Relaxed structures from a DFT study of H2S adsorbed on Si(100)-(2×1), with one Cl on each dimer atom

They can include metastable forms and reference structures, such as a clean host or a free molecule. Learned potentials proposed many of the starting structures, and made any amorphous part.

A slab (Cl8H18SSi56), relaxed in r2SCAN+rVV10 with the first 32 atoms held:
83
Lattice="10.8715 0 0 0 10.8715 0 0 0 28" pbc="T T F"
H 0.805 0.805 5.004
H 6.24 0.804 5
H 1.913 1.913 5.004
H 7.35 1.914 5
H 3.523 3.523 5.004
H 8.958 3.522 5
H 4.63 4.63 5.004
H 10.068 4.632 5
H 0.804 6.24 5
H 6.241 6.241 5.004
H 7.348 7.348 5.004
H 1.914 7.35 5
H 3.522 8.958 5
H 8.959 8.959 5.004
H 4.632 10.068 5
H 10.066 10.066 5.004
Si 0 0 5.927
Si 5.436 0 5.927
Si 2.718 2.718 5.927
Si 8.154 2.718 5.927
Si 0 5.436 5.927
Si 5.436 5.436 5.927
Si 2.718 8.154 5.927
Si 8.154 8.154 5.927
Si 4.077 1.359 7.286
Si 9.513 1.359 7.286
Si 1.359 4.077 7.286
Si 6.795 4.077 7.286
Si 4.077 6.795 7.286
Si 9.513 6.795 7.286
Si 1.359 9.513 7.286
Si 6.795 9.513 7.286
Si 8.132 0.022 8.643
Si 5.458 2.696 8.643
Si 10.85 2.74 8.643
Si 8.176 5.414 8.643
Si 2.696 5.458 8.643
Si 0.022 8.132 8.643
Si 5.414 8.176 8.643
Si 2.74 10.85 8.643
Si 1.359 1.359 9.922
Si 4.077 4.077 9.922
Si 6.795 6.795 9.922
Si 9.513 9.513 9.922
Si 6.795 1.359 10.077
Si 9.513 4.077 10.077
Si 1.359 6.795 10.077
Si 4.077 9.513 10.077
Si 0 0.001 11.244
Si 2.718 2.718 11.244
Si 5.436 5.436 11.244
Si 8.154 8.154 11.243
Si 5.436 0 11.473
Si 8.154 2.718 11.474
Si 0 5.436 11.473
Si 2.718 8.155 11.473
Si 9.578 1.294 12.726
Si 4.011 1.425 12.725
Si 1.424 4.011 12.724
Si 6.73 4.143 12.725
Si 4.142 6.73 12.724
Si 9.447 6.861 12.724
Si 6.861 9.448 12.723
Si 1.293 9.579 12.724
Si 2.214 0.504 13.938
Si 0.503 2.215 13.939
Si 4.933 3.221 13.938
Si 3.222 4.932 13.934
Si 7.651 5.939 13.938
Si 5.941 7.65 13.934
Si 10.368 8.657 13.938
Si 8.657 10.368 13.939
Cl 2.714 0.005 15.872
Cl 0.009 2.712 15.873
Cl 5.426 2.726 15.874
Cl 2.718 5.429 15.871
Cl 8.146 5.446 15.874
Cl 5.444 8.154 15.871
Cl 10.867 8.158 15.872
Cl 8.16 10.863 15.873
H 2.794 8.064 17.249
S 2.618 8.274 18.561
H 3.523 7.336 18.879

A slab (Cl8H18SSi56), relaxed in r2SCAN+rVV10 with the first 32 atoms held:
83
Lattice="10.8715 0 0 0 10.8715 0 0 0 28" pbc="T T F"
H 0.805 0.805 5.004
H 6.24 0.804 5
H 1.913 1.913 5.004
H 7.35 1.914 5
H 3.523 3.523 5.004
H 8.958 3.522 5
H 4.63 4.63 5.004
H 10.068 4.632 5
H 0.804 6.24 5
H 6.241 6.241 5.004
H 7.348 7.348 5.004
H 1.914 7.35 5
H 3.522 8.958 5
H 8.959 8.959 5.004
H 4.632 10.068 5
H 10.066 10.066 5.004
Si 0 0 5.927
Si 5.436 0 5.927
Si 2.718 2.718 5.927
Si 8.154 2.718 5.927
Si 0 5.436 5.927
Si 5.436 5.436 5.927
Si 2.718 8.154 5.927
Si 8.154 8.154 5.927
Si 4.077 1.359 7.286
Si 9.513 1.359 7.286
Si 1.359 4.077 7.286
Si 6.795 4.077 7.286
Si 4.077 6.795 7.286
Si 9.513 6.795 7.286
Si 1.359 9.513 7.286
Si 6.795 9.513 7.286
Si 8.132 0.022 8.643
Si 5.458 2.696 8.643
Si 10.85 2.74 8.643
Si 8.176 5.414 8.643
Si 2.696 5.458 8.643
Si 0.022 8.132 8.643
Si 5.414 8.176 8.643
Si 2.74 10.85 8.643
Si 1.359 1.359 9.922
Si 4.077 4.077 9.922
Si 6.795 6.795 9.922
Si 9.513 9.513 9.922
Si 6.795 1.359 10.077
Si 9.513 4.077 10.077
Si 1.359 6.795 10.077
Si 4.077 9.513 10.077
Si 0 0 11.244
Si 2.719 2.718 11.244
Si 5.436 5.436 11.244
Si 8.154 8.154 11.245
Si 5.436 0 11.474
Si 8.154 2.718 11.474
Si 0 5.436 11.474
Si 2.718 8.154 11.473
Si 9.578 1.293 12.724
Si 4.012 1.425 12.726
Si 1.425 4.012 12.724
Si 6.73 4.143 12.725
Si 4.144 6.73 12.723
Si 9.447 6.861 12.725
Si 6.861 9.447 12.726
Si 1.294 9.578 12.725
Si 2.215 0.503 13.939
Si 0.504 2.213 13.935
Si 4.933 3.222 13.939
Si 3.223 4.933 13.935
Si 7.65 5.94 13.938
Si 5.939 7.651 13.939
Si 10.368 8.658 13.938
Si 8.657 10.369 13.939
Cl 2.709 0.008 15.874
Cl 0.001 2.711 15.871
Cl 5.428 2.729 15.875
Cl 2.726 5.437 15.87
Cl 8.148 5.441 15.873
Cl 5.442 8.146 15.873
Cl 10.868 8.162 15.873
Cl 8.162 10.866 15.873
H 0.029 5.414 17.249
S 10.839 5.476 18.587
H 0.912 4.531 18.718

A slab (Cl8H18SSi56), relaxed in r2SCAN+rVV10 with the first 32 atoms held:
83
Lattice="10.8715 0 0 0 10.8715 0 0 0 28" pbc="T T F"
H 0.805 0.805 5.004
H 6.24 0.804 5
H 1.913 1.913 5.004
H 7.35 1.914 5
H 3.523 3.523 5.004
H 8.958 3.522 5
H 4.63 4.63 5.004
H 10.068 4.632 5
H 0.804 6.24 5
H 6.241 6.241 5.004
H 7.348 7.348 5.004
H 1.914 7.35 5
H 3.522 8.958 5
H 8.959 8.959 5.004
H 4.632 10.068 5
H 10.066 10.066 5.004
Si 0 0 5.927
Si 5.436 0 5.927
Si 2.718 2.718 5.927
Si 8.154 2.718 5.927
Si 0 5.436 5.927
Si 5.436 5.436 5.927
Si 2.718 8.154 5.927
Si 8.154 8.154 5.927
Si 4.077 1.359 7.286
Si 9.513 1.359 7.286
Si 1.359 4.077 7.286
Si 6.795 4.077 7.286
Si 4.077 6.795 7.286
Si 9.513 6.795 7.286
Si 1.359 9.513 7.286
Si 6.795 9.513 7.286
Si 8.132 0.022 8.642
Si 5.458 2.696 8.643
Si 10.85 2.74 8.642
Si 8.175 5.414 8.643
Si 2.696 5.458 8.642
Si 0.022 8.132 8.643
Si 5.414 8.176 8.642
Si 2.74 10.85 8.643
Si 1.359 1.359 9.922
Si 4.077 4.078 9.922
Si 6.795 6.795 9.922
Si 9.513 9.513 9.922
Si 6.795 1.359 10.077
Si 9.512 4.077 10.077
Si 1.359 6.795 10.077
Si 4.077 9.513 10.077
Si -0.001 0.001 11.243
Si 2.718 2.719 11.243
Si 5.436 5.436 11.245
Si 8.154 8.154 11.243
Si 5.436 0 11.473
Si 8.154 2.718 11.474
Si 0 5.436 11.473
Si 2.718 8.154 11.473
Si 9.578 1.294 12.726
Si 4.012 1.425 12.723
Si 1.424 4.011 12.724
Si 6.729 4.142 12.725
Si 4.142 6.73 12.725
Si 9.447 6.86 12.723
Si 6.861 9.448 12.724
Si 1.293 9.579 12.722
Si 2.215 0.504 13.934
Si 0.504 2.215 13.938
Si 4.933 3.221 13.939
Si 3.221 4.931 13.936
Si 7.651 5.939 13.938
Si 5.941 7.65 13.936
Si 10.368 8.656 13.935
Si 8.658 10.367 13.939
Cl 2.721 0.004 15.869
Cl 0.011 2.71 15.874
Cl 5.426 2.725 15.873
Cl 2.717 5.427 15.871
Cl 8.148 5.446 15.873
Cl 0.001 8.149 15.867
Cl 5.45 8.152 15.873
Cl 8.163 10.861 15.874
H 2.902 8.006 17.315
H 1.728 9.127 18.348
S 2.652 8.193 18.62
